Relaxed structures from a DFT study of an adlayer of CH3O on Pt(111)

They can include metastable forms and reference structures, such as a clean host or a free molecule. Learned potentials proposed many of the starting structures, and made any amorphous part.

A slab (C19H57O19Pt76), relaxed in rev-vdW-DF2 with the first 38 atoms held:
171
Lattice="12.1874 0 0 -6.0937 10.5546 0 0 0 25" pbc="T T F"
Pt 0 0 6
Pt 4.811 0.555 6
Pt 9.622 1.111 6
Pt 2.245 1.667 6
Pt 7.056 2.222 6
Pt -0.321 2.777 6
Pt 4.49 3.333 6
Pt 9.301 3.889 6
Pt 1.924 4.444 6
Pt 6.735 5 6
Pt -0.641 5.555 6
Pt 4.169 6.111 6
Pt -3.207 6.666 6
Pt 1.604 7.222 6
Pt 6.414 7.777 6
Pt -0.962 8.333 6
Pt 3.849 8.888 6
Pt -3.528 9.444 6
Pt 1.283 9.999 6
Pt 3.207 0.37 8.283
Pt 8.018 0.926 8.283
Pt 0.641 1.481 8.283
Pt 5.452 2.037 8.283
Pt 10.263 2.592 8.283
Pt 2.886 3.148 8.283
Pt 7.697 3.703 8.283
Pt 0.321 4.259 8.283
Pt 5.132 4.814 8.283
Pt -2.245 5.37 8.283
Pt 2.566 5.925 8.283
Pt 7.377 6.481 8.283
Pt 0 7.036 8.283
Pt 4.811 7.592 8.283
Pt -2.566 8.147 8.283
Pt 2.245 8.703 8.283
Pt -5.132 9.258 8.283
Pt -0.321 9.814 8.283
Pt 4.49 10.369 8.283
Pt 1.594 0.18 10.539
Pt 11.238 1.301 10.541
Pt 3.847 1.859 10.492
Pt 8.672 2.412 10.497
Pt 6.122 3.538 10.53
Pt 3.528 4.652 10.516
Pt 3.233 7.409 10.528
Pt -4.158 7.941 10.493
Pt 0.641 8.506 10.531
Pt -1.906 9.601 10.546
Pt 2.893 10.172 10.522
Pt 6.372 0.739 10.557
Pt 1.299 2.93 10.622
Pt -1.243 4.069 10.568
Pt 8.364 5.212 10.596
Pt 0.949 5.728 10.553
Pt 5.793 6.274 10.568
Pt 5.445 9.091 10.585
Pt -1.582 6.839 10.69
Pt -3.537 9.39 12.712
Pt 4.833 0.632 12.835
Pt 9.621 1.123 12.774
Pt 2.285 1.735 12.845
Pt 7.101 2.216 12.788
Pt 4.523 3.39 12.756
Pt 9.351 3.87 12.798
Pt 1.98 4.487 12.829
Pt 1.64 7.218 12.779
Pt 6.422 7.763 12.772
Pt 1.337 10.038 12.776
Pt -0.306 2.774 12.893
Pt 6.768 4.944 12.917
Pt 4.194 6.123 12.872
Pt -3.169 6.663 12.945
Pt -0.88 8.409 12.927
Pt 3.853 8.871 12.896
Pt -6.078 10.534 12.868
Pt -0.59 5.588 12.976
O 3.507 1.118 14.519
H 4.197 6.654 14.752
O -3.676 7.26 14.786
O 0.037 0.098 14.894
O 6.843 4.769 14.922
O -0.626 5.256 14.944
O -0.761 8.733 14.909
O 3.616 8.668 14.936
H 8.862 4.182 15.012
H -3.785 9.973 14.959
H 0.766 10.188 14.954
H 10.327 0.923 15.08
O -0.45 2.405 15.132
H 7.664 2.861 15.212
C 3.075 0.086 15.413
C 11.385 1.004 15.439
H 1.074 3.742 15.444
C 7.841 3.941 15.429
H 1.267 8.536 15.436
H 4.235 3.96 15.521
H 1.247 6.052 15.451
C 4.081 7.564 15.543
C 0.419 9.241 15.465
H 5.505 2.271 15.586
H 1.517 2.032 15.743
H -2.152 10.018 15.682
H -2.297 6.037 15.769
C 0.205 5.981 15.823
C 0.738 2.792 15.86
C -3.03 6.84 15.961
H -0.193 6.988 16.003
O 5.319 7.781 16.148
H 2.626 0.557 16.304
H 3.349 7.145 16.275
H -2.494 7.696 16.414
H 11.446 0.92 16.542
H 7.896 4.083 16.528
H 0.206 9.512 16.519
C 3.834 3.837 16.553
H 5.96 5.842 16.566
C 5.452 2.093 16.669
H 8.396 6.464 16.667
H 0.228 5.426 16.78
H 5.244 1.037 16.867
H 0.478 2.9 16.925
O 2.958 4.54 17.031
H -1.902 3.698 17.12
C 5.673 6.766 17.095
H 6.382 2.397 17.161
H 3.267 9.641 17.204
O 4.369 2.848 17.262
O 8.289 0.793 17.586
H 6.541 7.149 17.647
C 9.213 0.009 17.795
H 4.851 6.567 17.803
H 1.554 7.514 17.802
H 5.314 9.319 17.991
C -2.067 3.756 18.213
H 8.626 2.501 18.337
H -3.927 9.445 18.415
O 1.794 0.897 18.543
H -1.873 4.79 18.536
H 6.784 0.418 18.599
O 8.778 3.442 18.574
H -2.452 10.432 18.605
O 10.14 0.283 18.695
H -1.345 3.087 18.716
H 2.6 3.901 18.682
H 2.179 1.715 18.94
H 6.205 4.337 18.889
C 1.766 7.407 18.883
C 5.046 9.806 18.939
C -3.505 10.329 18.918
H 2.633 6.743 19.007
O 0.068 10.525 19.213
H 5.912 10.334 19.346
H 0.887 6.934 19.357
O 2.571 3.413 19.546
O 2.091 8.654 19.488
H 1.278 9.214 19.516
H 4.623 9.083 19.648
H 0.563 3.988 19.806
H 5.179 1.709 19.87
C 6.062 4.797 19.882
H 6.717 5.677 19.946
H 4.127 4.466 20.006
H -3.528 10.15 20.009
O 4.725 5.239 20.094
C 5.819 0.897 20.255
C 1.512 3.935 20.363
H 6.393 4.074 20.648
H 6.719 1.331 20.719
H 1.765 4.934 20.749
H 5.259 0.337 21.015
H 1.384 3.248 21.209
